Relaxed structures: F-43m CdS(110) on Pm-3m BaSnO3(110)

3 cells of CdS(110) on 3 of BaSnO3(110), with [1-1-2] along [1-11]; the film is strained by −0.5% and −0.5% in the plane and +0.5% along its normal. The learned potential PET-MAD placed the film on the substrate, for up to three pairs of terminations. DFT then relaxed up to 6 Å on each side of the interface, with the rest of the substrate held and the rest of the film rigid, and the same atoms of each slab alone.

The interface (21 Ba, 33 Cd, 63 O, 33 S and 21 Sn atoms), relaxed in r2SCAN+rVV10:
171
Lattice="4.1233 5.8312 0 -8.2465 5.8312 0 0 0 56" pbc="T T F"
O -6.184 4.471 6.704
O -2.061 4.47 6.704
O 2.063 4.471 6.704
Ba -4.122 5.684 7.712
Ba 0.001 5.684 7.712
Ba -4.122 11.515 7.712
O 0.001 2.621 7.856
O -4.122 8.452 7.856
O 0.001 8.452 7.856
Sn -2.06 2.974 7.953
Sn 2.063 2.974 7.953
Sn -2.06 8.805 7.953
O -6.185 7.136 9.151
O -2.061 7.136 9.151
O 2.062 7.136 9.151
O -2.065 4.23 9.524
O 2.058 4.23 9.524
O -2.065 10.061 9.524
O -0.001 0.017 10.783
Ba -0.002 2.889 10.834
Sn -6.185 5.826 10.787
O -4.124 5.848 10.783
Sn -2.062 5.826 10.787
O -0.001 5.848 10.783
Sn 2.061 5.826 10.787
Ba -4.126 8.72 10.834
Ba -0.003 8.72 10.834
O -2.062 1.458 12.256
O -6.185 4.373 12.256
O -2.062 4.373 12.256
O 2.062 4.373 12.256
O -6.185 7.289 12.256
O -2.062 7.289 12.256
Ba 0 0 13.714
O -4.123 2.916 13.714
Sn -2.062 2.916 13.714
O 0 2.916 13.714
Sn 2.062 2.916 13.714
Ba -4.123 5.831 13.714
Ba 0 5.831 13.714
O -4.123 8.747 13.714
Sn -2.062 8.747 13.714
O -2.062 1.458 15.172
O -6.185 4.373 15.172
O -2.062 4.373 15.172
O 2.062 4.373 15.172
O -6.185 7.289 15.172
O -2.062 7.289 15.172
O 0 0 16.629
Ba -4.123 2.916 16.629
Ba 0 2.916 16.629
Sn -6.185 5.831 16.629
O -4.123 5.831 16.629
Sn -2.062 5.831 16.629
O 0 5.831 16.629
Sn 2.062 5.831 16.629
Ba -4.123 8.747 16.629
O -2.062 1.458 18.087
O -6.185 4.373 18.087
O -2.062 4.373 18.087
O 2.062 4.373 18.087
O -6.185 7.289 18.087
O -2.062 7.289 18.087
Ba 0 0 19.545
O -4.123 2.916 19.545
Sn -2.062 2.916 19.545
O 0 2.916 19.545
Sn 2.062 2.916 19.545
Ba -4.123 5.831 19.545
Ba 0 5.831 19.545
O -4.123 8.747 19.545
Sn -2.062 8.747 19.545
O -2.062 1.458 21.003
O -6.185 4.373 21.003
O -2.062 4.373 21.003
O 2.062 4.373 21.003
O -6.185 7.289 21.003
O -2.062 7.289 21.003
Ba -4.073 2.909 22.417
Ba 0.007 2.898 22.449
Sn -6.177 5.842 22.432
Ba -4.156 8.738 22.445
Sn -2.043 5.827 22.472
Sn 2.055 5.838 22.506
O -4.096 5.857 22.479
O 0.01 5.871 22.463
O -4.141 11.606 22.468
O -1.937 4.255 23.782
O -6.128 4.351 23.793
O -6.27 7.254 23.913
O -1.976 1.447 24.015
O 1.953 4.367 24.029
O -2.035 7.189 24.05
O -0.003 8.627 25.224
O -4.042 8.69 25.23
Ba -8.205 5.806 25.303
Sn -2.035 8.835 25.25
Ba -4.215 5.86 25.401
Ba 0.089 5.888 25.442
Sn -2.152 3.119 25.458
Sn -6.112 8.72 25.557
O -0.412 2.474 26.161
O -2.046 4.915 26.403
O -2.049 10.184 26.684
O 2.157 5.082 26.952
Cd -0.593 2.013 28.349
S -3.013 2.643 28.304
S 3.019 5.23 28.335
S -3.976 7.087 28.31
Cd -3.13 9.444 28.418
Cd -2.419 5.099 28.552
S -0.75 5.859 30.34
S 0.852 2.265 30.355
Cd 1.502 4.726 30.367
Cd -5.297 6.646 30.363
Cd -0.077 8.301 30.495
S -1.915 10.048 30.518
Cd -0.552 1.788 32.43
S -2.706 3.114 32.454
S 2.826 5.187 32.465
Cd -2.01 5.553 32.516
S -4.021 7.097 32.507
Cd -3.375 9.536 32.503
S 0.76 2.224 34.555
Cd 1.463 4.66 34.555
S -0.615 6.111 34.555
Cd -5.409 6.604 34.555
Cd 0.089 8.548 34.555
S -1.989 9.999 34.555
Cd -0.599 1.745 36.639
S -2.676 3.196 36.639
S 2.821 5.139 36.639
Cd -1.973 5.632 36.639
S -4.051 7.083 36.639
Cd -3.347 9.52 36.639
S 0.76 2.224 38.722
Cd 1.463 4.66 38.723
S -0.615 6.111 38.722
Cd -5.409 6.604 38.723
Cd 0.089 8.548 38.723
S -1.989 9.999 38.722
Cd -0.599 1.745 40.807
S -2.676 3.196 40.806
S 2.821 5.139 40.806
Cd -1.973 5.632 40.807
S -4.051 7.083 40.806
Cd -3.347 9.52 40.807
S 0.76 2.224 42.89
Cd 1.463 4.66 42.891
S -0.615 6.111 42.89
Cd -5.409 6.604 42.891
Cd 0.089 8.548 42.891
S -1.989 9.999 42.89
Cd -0.644 1.724 44.915
Cd -2.018 5.612 44.915
Cd -3.393 9.499 44.915
S -2.717 3.177 45.007
S 2.78 5.12 45.007
S -4.092 7.064 45.007
S 0.745 2.21 46.989
S -0.629 6.098 46.989
S -2.004 9.985 46.989
Cd 1.438 4.642 47.163
Cd -5.434 6.586 47.163
Cd 0.063 8.53 47.163
Cd -1.014 1.589 48.624
Cd -2.388 5.476 48.624
Cd -3.763 9.364 48.624
S -2.795 3.146 49.278
S 2.703 5.09 49.278
S -4.169 7.033 49.278

The strained slab of F-43m CdS(110) alone (33 Cd and 33 S atoms), relaxed in r2SCAN+rVV10:
66
Lattice="4.1233 5.8312 0 -8.2465 5.8312 0 0 0 34.56" pbc="T T F"
S -2.795 2.343 6.725
S 2.703 4.287 6.725
S -4.169 6.231 6.725
Cd -1.016 0.786 7.378
Cd -2.39 4.674 7.378
Cd -3.764 8.561 7.378
Cd 1.435 3.844 8.84
Cd -5.437 5.787 8.84
Cd 0.06 7.731 8.84
S 0.742 1.41 9.015
S -0.633 5.298 9.015
S -2.007 9.185 9.015
S -2.721 2.371 10.997
S 2.777 4.314 10.997
S -4.095 6.258 10.997
Cd -0.648 0.917 11.086
Cd -2.023 4.804 11.086
Cd -3.397 8.692 11.086
S 0.756 1.411 13.112
Cd 1.46 3.847 13.113
S -0.618 5.298 13.112
Cd -5.412 5.791 13.113
Cd 0.085 7.735 13.113
S -1.993 9.186 13.112
Cd -0.602 0.932 15.197
S -2.68 2.383 15.196
S 2.818 4.326 15.196
Cd -1.976 4.819 15.197
S -4.054 6.27 15.196
Cd -3.351 8.707 15.197
S 0.756 1.411 17.28
Cd 1.46 3.847 17.28
S -0.618 5.298 17.28
Cd -5.412 5.791 17.28
Cd 0.085 7.735 17.28
S -1.993 9.186 17.28
Cd -0.602 0.932 19.364
S -2.68 2.383 19.364
S 2.818 4.326 19.364
Cd -1.976 4.819 19.364
S -4.054 6.27 19.364
Cd -3.351 8.707 19.364
S 0.756 1.411 21.448
Cd 1.46 3.847 21.448
S -0.618 5.298 21.448
Cd -5.412 5.791 21.448
Cd 0.085 7.735 21.448
S -1.993 9.186 21.448
Cd -0.647 0.911 23.473
Cd -2.022 4.799 23.473
Cd -3.396 8.686 23.473
S -2.721 2.364 23.564
S 2.777 4.307 23.564
S -4.095 6.251 23.564
S 0.742 1.397 25.546
S -0.633 5.285 25.546
S -2.007 9.172 25.546
Cd 1.434 3.829 25.72
Cd -5.438 5.773 25.72
Cd 0.06 7.717 25.72
Cd -1.017 0.776 27.181
Cd -2.392 4.663 27.181
Cd -3.766 8.55 27.181
S -2.798 2.333 27.835
S 2.699 4.277 27.835
S -4.173 6.22 27.835
